Relaxed structures from a DFT study of an O vacancy near the interface of Al2O3 on 4H-SiC(0001)

They can include metastable forms and reference structures, such as a clean host or a free molecule. Learned potentials proposed many of the starting structures, and made any amorphous part.

A periodic cell (Al50C75H4O80Si75), relaxed in HSE06:
284
Lattice="11.0974 0 0 -0.4268 11.0892 0 0.2194 0.2714 24.2736" pbc="T T T"
C 8.158 0.794 0.135
C 7.303 3.755 0.202
C 4.28 4.463 0.196
C 6.455 6.677 0.192
C 3.382 7.545 0.239
C 8.673 8.927 0.245
C 5.553 9.641 0.151
C 0.008 0.138 0.292
C 5.164 1.541 0.338
C 10.297 3.086 0.255
C 0.414 8.202 0.297
C 2.598 10.517 0.293
C 2.217 2.357 0.366
C 1.257 5.236 0.369
C 9.439 5.995 0.425
Si 6.466 0.274 0.801
Si 8.583 2.516 0.803
Si 4.711 6.223 0.751
Si 6.87 8.423 0.762
Si 0.858 9.939 0.85
Si 0.454 1.858 0.899
Si 5.6 3.287 0.86
Si 7.704 5.466 0.884
Si 1.685 7.014 0.888
Si 3.898 9.228 0.898
Si 8.98 10.697 0.889
Si 3.482 1.097 1.013
Si 2.623 4.069 0.999
Si 9.882 7.708 1.022
Si 10.676 4.749 1.063
C 6.45 0.304 2.727
C 8.581 2.531 2.732
C 4.716 6.248 2.696
C 6.888 8.453 2.697
C 3.461 1.082 2.85
C 0.483 1.826 2.791
C 5.592 3.286 2.76
C 2.603 4.045 2.848
C 7.713 5.487 2.777
C 1.735 6.977 2.785
C 3.874 9.216 2.775
C 0.894 9.956 2.758
C 8.998 10.675 2.777
C 10.698 4.757 2.891
C 9.857 7.718 2.863
Si 1.743 0.577 3.426
Si 9.856 1.315 3.399
Si 6.876 2.035 3.37
Si 3.899 2.809 3.443
Si 8.975 4.247 3.432
Si 6.001 5.016 3.383
Si 3.034 5.776 3.42
Si 8.135 7.218 3.408
Si 5.169 7.965 3.354
Si 2.167 8.712 3.402
Si 10.286 9.458 3.422
Si 7.295 10.171 3.383
Si 4.329 10.923 3.416
Si 0.897 3.53 3.468
Si 0.043 6.491 3.469
C 1.75 0.567 5.312
C 9.861 1.313 5.298
C 6.872 2.039 5.278
C 3.893 2.793 5.324
C 0.903 3.524 5.341
C 8.994 4.257 5.318
C 6.01 5.011 5.283
C 3.037 5.756 5.311
C 0.047 6.484 5.341
C 8.144 7.223 5.3
C 5.168 7.962 5.267
C 2.176 8.702 5.299
C 10.292 9.451 5.309
C 7.298 10.171 5.283
C 4.318 10.918 5.303
Si 6.451 0.314 5.918
Si 3.462 1.06 5.928
Si 0.473 1.795 5.941
Si 8.571 2.532 5.928
Si 5.606 3.283 5.919
Si 2.613 4.026 5.943
Si 10.709 4.754 5.947
Si 7.718 5.499 5.923
Si 4.744 6.244 5.923
Si 1.756 6.978 5.944
Si 9.856 7.723 5.929
Si 6.867 8.453 5.921
Si 3.889 9.191 5.92
Si 0.902 9.93 5.936
Si 9.004 10.675 5.921
C 6.447 0.309 7.803
C 3.465 1.056 7.811
C 0.482 1.788 7.824
C 8.572 2.53 7.816
C 5.613 3.283 7.806
C 2.616 4.016 7.826
C 10.715 4.748 7.828
C 7.733 5.502 7.804
C 4.748 6.239 7.812
C 1.758 6.964 7.828
C 9.861 7.721 7.806
C 6.87 8.451 7.808
C 3.888 9.189 7.817
C 0.909 9.917 7.819
C 9.006 10.673 7.808
Si 8.142 0.801 8.445
Si 5.178 1.552 8.425
Si 2.195 2.287 8.449
Si 10.284 3.013 8.437
Si 4.33 4.511 8.437
Si 9.438 6 8.445
Si 8.576 8.946 8.442
Si 10.724 11.143 8.44
Si 7.316 3.791 8.452
Si 1.329 5.236 8.461
Si 6.459 6.725 8.454
Si 3.465 7.463 8.453
Si 0.472 8.19 8.453
Si 5.596 9.675 8.46
Si 2.61 10.426 8.457
C 8.125 0.791 10.346
C 5.182 1.561 10.297
C 10.276 2.992 10.313
C 4.337 4.499 10.329
C 9.459 6.01 10.316
C 6.467 6.718 10.337
C 3.458 7.454 10.348
C 0.483 8.17 10.345
C 8.576 8.949 10.321
C 10.734 11.123 10.323
C 2.206 2.288 10.358
C 7.332 3.811 10.361
C 1.331 5.212 10.366
C 5.59 9.664 10.364
C 2.611 10.434 10.366
Si 0.481 1.77 10.901
Si 8.561 2.517 10.9
Si 5.636 3.278 10.905
Si 2.635 4.011 10.94
Si 10.688 4.73 10.94
Si 4.766 6.231 10.939
Si 9.007 10.665 10.916
Si 6.408 0.302 10.979
Si 3.496 1.075 10.966
Si 7.785 5.555 11.03
Si 1.756 6.928 10.963
Si 9.858 7.73 10.961
Si 6.878 8.432 11.002
Si 3.882 9.174 10.955
Si 0.909 9.883 10.964
H 0.514 1.722 12.375
H 4.734 6.203 12.429
O 10.567 4.646 12.52
O 6.185 0.345 12.609
O 3.653 1.166 12.649
O 8.447 2.471 12.562
O 5.65 3.206 12.575
O 2.81 4.014 12.619
O 1.843 6.874 12.623
O 9.746 7.896 12.617
O 6.926 8.303 12.602
O 3.77 9.26 12.606
O 0.882 9.66 12.607
O 9.108 10.731 12.554
O 7.979 5.727 12.654
Al 4.089 2.926 13.526
Al 4.258 10.816 13.471
Al 8.116 7.411 13.552
Al 9.38 4.039 13.659
Al 2.01 8.452 13.683
Al 10.176 9.41 13.694
Al 9.596 0.995 13.792
Al 6.932 2.358 13.753
Al 2.565 5.383 13.934
O 10.358 2.568 14.134
O 10.483 11.063 14.476
O 7.977 1.005 14.601
O 5.193 1.986 14.627
O 7.769 3.752 14.601
O 2.71 10.059 14.618
O 3.965 4.378 14.712
O 2.843 7.031 14.74
O 8.719 8.886 14.65
O 0.474 8.734 14.789
O 1.286 4.485 14.934
O 2.017 1.571 14.971
O 9.79 5.174 15.035
Al 1.094 10.952 14.966
Al 0.726 2.727 15.076
O 7.659 6.793 15.238
O 5.124 10.509 15.156
Al 8.008 5.119 15.735
Al 6.692 11.181 15.789
Al 0.161 5.429 15.954
Al 3.787 9.613 16.097
Al 4.763 1.343 16.206
Al 8.117 8.359 16.231
Al 4.485 4.337 16.394
Al 2.845 7.112 16.501
O 10.954 2.285 16.634
O 0.945 6.844 16.637
Al 0.389 8.572 16.604
O 0.595 10.523 16.718
O 6.263 4.358 16.763
O 4.532 7.985 16.768
O 6.418 1.376 16.894
O 2.307 8.808 16.918
O 7.351 10 16.91
O 3.438 11.14 17.005
O 4.061 2.731 17.113
O 3.278 5.462 17.237
O 8.981 5.096 17.331
O 9.675 8.331 17.274
O 0.422 4.566 17.539
Al 0.301 0.866 17.555
Al 6.874 2.934 17.707
Al 10.079 3.509 17.745
O 7.272 7.438 17.69
O 8.558 2.617 18.107
Al 1.982 10.239 18.124
Al 5.602 7.779 18.168
Al 1.951 4.91 18.34
Al 8.767 6.597 18.287
O 1.831 0.972 18.467
Al 3.313 1.951 18.529
O 9.677 11.165 18.5
Al 7.024 10.283 18.702
O 0.586 8.998 18.775
O 5.468 9.447 18.893
Al 9.861 9.369 18.973
O 10.674 2.567 19.233
O 2.42 3.388 19.192
Al 9.191 1.417 19.42
O 6.183 3.477 19.359
O 7.4 0.798 19.533
O 4.637 1.167 19.502
O 5.186 6.527 19.511
O 10.067 7.006 19.521
O 8.14 9.233 19.566
Al 4.045 10.391 19.556
O 7.983 5.678 19.66
O 1.636 6.028 19.654
Al 6.348 5.178 19.905
Al 0.903 7.644 19.92
Al 1.052 2.711 20.145
Al 5.985 2.024 20.426
O 2.738 8.085 20.673
O 10.146 9.631 20.833
Al 9.21 6.171 20.86
Al 4.148 7.065 21.011
O 9.703 1.024 21.142
O 1.629 1.327 21.121
O 0.723 4.045 21.261
O 4.353 10.193 21.336
Al 8.502 9.17 21.391
Al 1.609 5.648 21.488
O 4.526 2.594 21.63
O 3.444 5.484 21.639
O 0.372 7.119 21.612
Al -0.142 11.149 21.587
O 8.248 7.378 21.723
O 7.301 2.313 21.762
O 6.456 5.13 21.753
O 5.586 7.872 21.8
O 9.274 4.701 21.964
Al 2.81 9.418 22.018
O 1.103 9.802 21.982
O 7.234 10.326 21.954
Al 3.111 1.495 22.141
Al 8.385 0.896 22.373
Al 5.65 9.616 22.434
Al 7.648 3.935 22.505
Al 6.768 6.795 22.526
Al 4.041 4.085 22.638
Al 0.044 8.566 22.692
Al 10.845 4.107 22.751
O 3.401 8.12 23.102
O 9.39 9.143 23.113
O 2.932 11.089 23.112
O 11.091 0.629 23.189
O 2.674 2.862 23.193
O 1.142 5.27 23.237
H 5.36 1.805 23.519
H 9.711 6.307 23.609

A periodic cell (Al100C150H8O161Si150, charge +2), relaxed in HSE06:
569
Lattice="10.6706 11.0892 0 -11.5242 11.0892 0 0.2194 0.2714 24.2736" pbc="T T T"
C -3.379 11.889 0.112
C 7.748 11.897 0.128
C -3.804 3.746 0.216
C 4.254 4.479 0.225
C -4.639 6.67 0.194
C -7.702 7.566 0.19
C 0.407 8.224 0.209
C -5.527 9.642 0.175
C 5.582 9.643 0.195
C -1.224 14.169 0.237
C -4.219 14.857 0.207
C 3.841 15.539 0.188
C -5.049 17.766 0.238
C 0.058 0.152 0.317
C -0.784 3.103 0.263
C 3.435 7.535 0.269
C -2.464 8.902 0.295
C -8.483 10.536 0.288
C 2.561 10.484 0.263
C -0.404 11.207 0.33
C -6.365 12.64 0.339
C 4.734 12.616 0.319
C 0.832 16.333 0.348
C 0.008 19.325 0.251
C -2.83 20.035 0.257
C 2.182 2.378 0.45
C 1.267 5.261 0.374
C -1.659 5.989 0.429
C 1.771 13.434 0.359
C -2.073 17.09 0.423
Si -6.385 6.217 0.731
Si -2.504 2.532 0.808
Si 4.731 6.222 0.804
Si -4.232 8.403 0.81
Si 6.896 8.428 0.798
Si -5.066 11.369 0.815
Si 6.055 11.37 0.811
Si -2.94 13.611 0.799
Si 1.269 18.119 0.847
Si -3.39 5.458 0.889
Si 1.692 7.04 0.857
Si -7.193 9.234 0.896
Si 3.913 9.228 0.907
Si -10.217 9.948 0.877
Si 0.848 9.912 0.888
Si -2.126 10.681 0.87
Si 9.005 10.713 0.871
Si 0.019 12.941 0.915
Si -5.934 14.387 0.857
Si 5.166 14.367 0.86
Si -3.8 16.56 0.915
Si 0.437 1.873 0.962
Si -1.208 7.706 1.009
Si -8.043 12.203 1.028
Si 3.047 12.169 0.975
Si 2.189 15.151 0.988
Si -1.617 18.81 1.001
Si 2.61 4.091 1.064
Si -0.412 4.762 1.073
Si -0.84 15.84 1.054
C -2.509 2.535 2.736
C -6.383 6.247 2.679
C 4.733 6.248 2.727
C -4.214 8.446 2.721
C 6.907 8.456 2.716
C -5.071 11.397 2.729
C 6.036 11.4 2.728
C -2.941 13.619 2.724
C 0.479 1.833 2.833
C -3.382 5.484 2.778
C 1.747 6.988 2.769
C -7.219 9.217 2.768
C 3.881 9.222 2.778
C 0.899 9.938 2.777
C -10.184 9.955 2.772
C -2.095 10.677 2.762
C 9.021 10.688 2.765
C 3.033 12.156 2.82
C 0.054 12.912 2.794
C -5.93 14.381 2.76
C 5.162 14.369 2.755
C 2.174 15.128 2.835
C -3.798 16.574 2.794
C 1.319 18.069 2.754
C -1.649 18.811 2.848
C 2.606 4.056 2.892
C -0.388 4.762 2.9
C -1.226 7.715 2.856
C -8.061 12.177 2.86
C -0.819 15.842 2.881
Si -1.24 1.32 3.417
Si -2.114 4.25 3.435
Si -5.096 5.012 3.375
Si 3.042 5.789 3.438
Si -2.952 7.212 3.409
Si -5.93 7.958 3.358
Si 5.183 7.97 3.366
Si -8.92 8.706 3.403
Si 2.178 8.709 3.413
Si -0.812 9.451 3.423
Si -3.799 10.169 3.384
Si 7.314 10.179 3.382
Si -6.767 10.923 3.421
Si 4.337 10.926 3.413
Si -9.777 11.669 3.443
Si 1.319 11.659 3.421
Si -1.669 12.401 3.398
Si -4.646 13.129 3.373
Si 6.456 13.13 3.372
Si 3.471 13.889 3.428
Si -2.538 15.333 3.435
Si -5.511 16.103 3.402
Si 2.61 16.861 3.404
Si -3.368 18.309 3.415
Si -1.226 20.549 3.419
Si 0.898 3.537 3.496
Si 0.056 6.496 3.469
Si -7.618 13.903 3.461
Si 0.474 14.616 3.465
Si -0.372 17.58 3.454
C -1.233 1.312 5.309
C -2.097 4.256 5.319
C -5.087 5.008 5.276
C 3.043 5.761 5.325
C 0.058 6.484 5.341
C -2.947 7.218 5.298
C -5.931 7.956 5.266
C 5.176 7.963 5.274
C -8.915 8.695 5.297
C 2.185 8.699 5.306
C -0.805 9.449 5.307
C -3.797 10.17 5.28
C 7.309 10.172 5.281
C -6.777 10.914 5.304
C 4.323 10.918 5.298
C -9.768 11.655 5.323
C 1.327 11.653 5.304
C -1.663 12.399 5.295
C -4.65 13.127 5.279
C 6.45 13.128 5.276
C -7.625 13.882 5.337
C 3.467 13.876 5.309
C 0.479 14.609 5.335
C -2.524 15.341 5.319
C -5.507 16.097 5.297
C 2.612 16.84 5.297
C -0.372 17.569 5.329
C -3.369 18.309 5.304
C -1.225 20.539 5.305
C 0.909 3.525 5.36
Si 0.476 1.794 5.949
Si -3.378 5.495 5.918
Si -6.354 6.238 5.917
Si 4.751 6.245 5.934
Si -1.237 7.719 5.926
Si -4.229 8.448 5.914
Si 6.876 8.454 5.923
Si -7.205 9.185 5.921
Si 3.897 9.191 5.924
Si -10.189 9.926 5.935
Si 0.905 9.928 5.929
Si -2.094 10.673 5.918
Si 9.011 10.673 5.922
Si -5.071 11.401 5.918
Si 6.03 11.403 5.913
Si -8.057 12.147 5.936
Si 3.038 12.146 5.921
Si 0.047 12.881 5.933
Si -2.951 13.619 5.929
Si 8.147 13.621 5.93
Si -5.914 14.371 5.931
Si 5.179 14.369 5.911
Si 2.189 15.111 5.931
Si -0.809 15.84 5.942
Si -3.799 16.585 5.929
Si 1.335 18.062 5.938
Si -1.658 18.809 5.926
Si 2.619 4.029 5.955
Si -0.383 4.756 5.951
Si 1.762 6.979 5.954
C 0.485 1.784 7.828
C 2.621 4.015 7.837
C -0.378 4.746 7.829
C -3.363 5.494 7.798
C 4.753 6.236 7.824
C 1.763 6.961 7.835
C -1.233 7.715 7.801
C -4.23 8.444 7.801
C 6.873 8.448 7.811
C -7.208 9.183 7.816
C 3.894 9.187 7.82
C 0.91 9.915 7.811
C -2.094 10.669 7.802
C 9.011 10.666 7.805
C -5.08 11.393 7.805
C 6.022 11.393 7.798
C -8.056 12.143 7.818
C 3.039 12.142 7.802
C 0.053 12.873 7.813
C -2.955 13.616 7.817
C 8.148 13.615 7.815
C -5.91 14.368 7.818
C 5.186 14.367 7.799
C 2.191 15.101 7.815
C -0.807 15.833 7.823
C -3.788 16.586 7.81
C 4.321 17.322 7.806
C 1.335 18.047 7.823
C -1.656 18.804 7.803
C 0.487 21.001 7.818
Si -0.81 3.011 8.434
Si -1.658 5.992 8.436
Si -4.639 6.716 8.444
Si 0.476 8.189 8.444
Si -2.523 8.939 8.427
Si 8.581 8.938 8.435
Si 2.612 10.423 8.447
Si -0.375 11.14 8.427
Si -3.386 11.886 8.441
Si 7.717 11.884 8.434
Si -6.345 12.638 8.434
Si 4.751 12.636 8.415
Si 1.766 13.373 8.435
Si -1.242 14.097 8.43
Si 6.889 14.872 8.446
Si 3.903 15.593 8.428
Si -2.082 17.083 8.441
Si 3.04 18.547 8.449
Si 0.052 19.274 8.447
Si -0.797 22.229 8.434
Si 1.33 5.234 8.467
Si 3.469 7.463 8.459
Si -5.502 9.668 8.459
Si 5.6 9.674 8.464
Si -8.483 10.421 8.453
Si -9.328 13.375 8.454
Si -4.21 14.877 8.459
Si -7.191 15.597 8.45
Si 0.904 16.32 8.451
Si -5.061 17.811 8.461
C -0.819 2.988 10.309
C -1.638 5.998 10.304
C -4.63 6.702 10.326
C 0.488 8.172 10.333
C -2.527 8.937 10.301
C 8.579 8.938 10.312
C -0.371 11.121 10.308
C -3.41 11.873 10.341
C 7.698 11.868 10.33
C -6.344 12.644 10.31
C 4.752 12.643 10.288
C 1.771 13.374 10.342
C -1.255 14.074 10.309
C -7.189 15.584 10.347
C 3.907 15.58 10.322
C -2.063 17.092 10.312
C -5.054 17.802 10.348
C 3.032 18.535 10.348
C 0.063 19.256 10.343
C -0.79 22.209 10.316
C 1.33 5.21 10.375
C 3.461 7.456 10.357
C -5.513 9.652 10.37
C 5.592 9.665 10.381
C -8.481 10.429 10.362
C 2.611 10.432 10.353
C -9.321 13.374 10.364
C -4.2 14.894 10.374
C 6.906 14.881 10.361
C 0.903 16.296 10.357
Si 0.478 1.765 10.896
Si -0.411 4.724 10.943
Si 4.768 6.23 10.95
Si -1.235 7.719 10.924
Si 0.906 9.89 10.942
Si -2.1 10.652 10.888
Si 9.007 10.652 10.894
Si 3.06 12.162 10.943
Si 0.049 12.853 10.889
Si -2.971 13.595 10.894
Si 8.143 13.586 10.882
Si -5.895 14.359 10.929
Si 5.204 14.358 10.896
Si 2.204 15.093 10.927
Si -0.834 15.811 10.93
Si 4.342 17.309 10.933
Si -1.66 18.811 10.944
Si 0.487 20.975 10.946
Si 2.632 4.008 10.95
Si -3.31 5.536 11.011
Si 1.755 6.929 10.959
Si -4.219 8.415 10.988
Si 6.885 8.427 11.005
Si -7.221 9.165 10.957
Si 3.88 9.18 10.959
Si -5.123 11.377 10.986
Si 5.983 11.397 10.976
Si -8.033 12.159 10.962
Si -3.734 16.636 11.031
Si 1.331 18.007 10.956
H 0.496 1.715 12.373
H 4.738 6.205 12.441
H 0.086 12.796 12.363
H 4.314 17.279 12.424
O -0.536 4.631 12.527
O -2.025 10.705 12.525
O 9.095 10.706 12.534
O 8.047 13.481 12.547
O -0.947 15.724 12.511
O 2.797 4.006 12.634
O -3.11 5.688 12.639
O 1.842 6.886 12.62
O -1.332 7.865 12.572
O -4.176 8.266 12.586
O 6.945 8.299 12.607
O -7.369 9.253 12.625
O 3.757 9.289 12.618
O 0.892 9.7 12.591
O -5.36 11.406 12.622
O 5.769 11.492 12.625
O 3.2 12.261 12.625
O -3.099 13.544 12.562
O -5.899 14.267 12.608
O 5.21 14.269 12.568
O 2.371 15.099 12.608
O 1.427 17.954 12.623
O -1.763 18.98 12.602
O 0.478 20.777 12.595
O -7.894 12.242 12.651
O -3.521 16.794 12.662
Al -2.981 7.352 13.506
Al -6.869 10.841 13.484
Al 4.235 10.883 13.494
Al 3.643 14.002 13.506
Al -3.382 18.496 13.541
Al 2.065 8.477 13.632
Al -0.946 9.383 13.636
Al -7.472 13.976 13.559
Al -2.163 15.122 13.623
Al 1.644 19.553 13.632
Al -1.349 20.517 13.636
Al -1.724 4.02 13.66
Al -1.97 12.079 13.744
Al 9.148 12.091 13.748
Al 6.482 13.342 13.681
Al -4.616 13.441 13.768
Al 2.561 5.371 13.938
Al 2.132 16.462 13.919
O -1.195 13.644 14.1
O -0.752 2.561 14.161
O -0.692 11.034 14.446
O 10.475 11.075 14.425
O -3.366 3.682 14.531
O -2.354 8.764 14.576
O 2.728 10.104 14.625
O -3.573 12.089 14.597
O 7.547 12.058 14.6
O 4.694 12.985 14.601
O -3.774 14.837 14.613
O -2.754 19.962 14.644
O 3.922 4.333 14.748
O 2.894 7.033 14.714
O 0.522 8.776 14.735
O -8.353 10.088 14.665
O -6.381 13.01 14.665
O 3.524 15.44 14.7
O 2.459 18.127 14.733
O 0.087 19.861 14.734
Al -10.025 10.943 14.89
Al 1.025 10.913 14.871
O 0.855 15.55 14.947
O 1.273 4.461 14.96
O -9.488 12.641 14.956
O 1.504 12.619 14.964
O -1.731 16.255 15.002
Al 0.733 2.701 15.068
O -1.346 5.143 15.076
Al 0.248 13.804 15.064
O -3.497 6.712 15.203
O -5.991 10.528 15.229
O 5.121 10.521 15.221
O -3.854 17.897 15.234
Al -3.195 5.018 15.673
Al -3.481 16.226 15.692
Al -4.374 11.139 15.787
Al 6.711 11.181 15.821
Al 0.143 5.402 15.962
Al -0.279 16.478 15.958
Al -2.925 8.215 16.146
Al -7.262 9.535 16.115
Al 3.787 9.6 16.094
Al 4.331 12.378 16.214
Al -3.371 19.461 16.216
Al -6.755 12.304 16.252
Al -7.112 15.383 16.432
Al 4.024 15.371 16.38
Al 2.855 7.102 16.468
Al 0.399 8.534 16.52
Al 2.421 18.159 16.489
Al -0.07 19.61 16.485
O 0.991 6.812 16.574
O -0.701 13.433 16.62
O 0.518 17.914 16.577
O -0.087 2.274 16.656
O 0.469 10.535 16.659
O -10.548 10.554 16.674
O 5.796 15.383 16.737
O -6.563 7.969 16.848
O 4.515 7.982 16.801
O -3.636 9.872 16.753
O -5.35 15.428 16.799
O 2.284 8.831 16.882
O 7.414 9.998 16.912
O -5.095 12.407 16.941
O 5.98 12.453 16.909
O 1.863 19.868 16.912
O -1.35 8.259 17.064
O 3.397 11.107 17.071
O 3.589 13.767 17.089
O -7.582 10.956 17.217
O -7.461 13.724 17.153
O 2.842 16.524 17.221
O -2.324 4.804 17.296
O 3.236 5.466 17.267
O -2.529 16.223 17.291
O -1.778 19.407 17.255
Al -0.351 11.949 17.493
O 0.304 4.642 17.638
O -0.031 15.678 17.597
Al 0.291 0.893 17.672
Al -1.048 3.426 17.732
O -3.786 7.309 17.704
Al -4.773 14.024 17.725
Al 6.461 14 17.73
O -4.209 18.555 17.686
Al -9.207 10.283 17.85
Al -1.518 14.645 17.768
Al 1.833 10.399 17.864
Al -5.421 7.779 18.209
Al 5.632 7.76 18.164
O 8.135 13.577 18.171
O -3.109 13.844 18.241
O -1.819 11.332 18.331
Al -2.708 17.726 18.262
Al 1.855 5.12 18.406
Al -2.637 6.137 18.36
O 1.267 12.121 18.35
Al 1.526 16.027 18.35
Al -3.448 10.238 18.507
O -9.579 11.955 18.487
Al 2.828 13.012 18.5
O 9.724 11.073 18.587
Al -8.228 13.106 18.616
O 0.544 8.877 18.683
Al 7.109 10.228 18.709
Al -1.132 8.449 18.839
O -5.259 9.441 18.852
O 5.515 9.448 18.854
O 0.338 20.219 18.875
Al -1.568 20.313 19.071
O -0.362 2.427 19.177
O 2.353 3.473 19.169
O -0.936 13.674 19.248
O 1.984 14.481 19.18
O -1.287 6.767 19.31
O 2.569 10.032 19.397
Al -2.472 12.609 19.421
O 5.657 14.485 19.355
O -5.443 14.647 19.405
O -5.882 6.507 19.538
O 5.344 6.492 19.491
O -4.148 11.636 19.508
O 4.149 12.175 19.492
Al 8.759 12.413 19.468
O -1.482 18.264 19.511
O -2.599 9.128 19.581
O 8.196 9.196 19.622
O 6.977 11.795 19.579
O -6.819 12.353 19.6
O -3.403 16.732 19.634
O 1.326 17.219 19.638
O 1.719 6.411 19.68
Al 4.244 10.342 19.708
Al -5.785 10.84 19.747
O -3.189 5.382 19.822
Al 1.836 8.358 19.839
Al -5.036 16.303 19.886
Al 5.809 16.153 20.007
Al 0.851 18.925 19.997
Al 0.582 13.838 20.076
Al 1.005 2.837 20.163
O 3.523 8.237 20.488
O -8.118 8.288 20.537
Al 5.467 13.057 20.454
Al -5.885 13.512 20.672
Al -2.231 17.293 20.835
Al -1.777 6.142 20.947
O -1.321 20.702 20.93
Al -6.887 7.092 21.016
Al 4.452 6.951 21.062
O 1.069 12.415 21.057
O -9.938 12.508 21.061
O 0.642 4.197 21.191
O -0.788 9.71 21.209
O 9.29 12.115 21.212
O -1.98 12.235 21.186
O 0.288 15.177 21.206
O -6.51 10.312 21.308
Al 1.417 5.873 21.43
Al -2.516 9.14 21.439
Al 8.544 9.165 21.443
O 4.52 10.34 21.471
Al 1.198 16.75 21.472
O 3.377 5.599 21.638
O -2.9 7.345 21.641
O 1.454 8.761 21.572
Al -0.411 11.394 21.575
O 4.003 13.635 21.608
O 3.023 16.616 21.643
O 0.138 18.303 21.569
Al -0.558 22.289 21.57
O -0.209 6.807 21.709
O -7.272 13.853 21.7
O -4.991 16.275 21.733
O -4.776 5.064 21.839
O -5.476 7.869 21.82
O 5.819 7.889 21.81
O -4.399 13.448 21.765
O 6.797 13.364 21.769
O -3.124 18.451 21.796
O 0.821 20.931 21.797
O -3.838 10.303 21.909
O -1.89 4.612 22.014
Al -8.127 9.555 21.966
O 7.295 10.321 21.995
O -2.222 15.794 21.95
Al 3.038 9.334 22.058
Al 2.546 12.548 22.131
Al -8.645 12.651 22.27
Al -3.329 11.999 22.38
Al 7.905 11.993 22.381
Al -3.49 3.895 22.525
Al -4.312 6.759 22.53
Al -0.042 8.497 22.534
Al -5.373 9.565 22.498
Al 5.758 9.594 22.513
Al -3.856 15.067 22.523
Al 3.613 15.167 22.625
Al -4.605 17.889 22.598
Al -0.305 19.763 22.614
Al 3.772 4.231 22.724
Al -0.661 15.205 22.74
Al -0.271 4.199 22.768
O -7.644 8.203 23.044
O 2.691 10.951 23.022
O 3.67 8.1 23.122
O -8.12 11.141 23.09
O -2.091 20.319 23.136
O 0.403 0.681 23.199
O 1.203 5.306 23.225
O -1.819 9.047 23.182
O -0.086 11.619 23.203
O 2.193 13.936 23.177
O 0.712 16.365 23.212
O 2.49 2.942 23.274
H -6.197 12.898 23.523
H 4.943 12.875 23.499
H -1.369 6.312 23.615
H -1.811 17.398 23.607
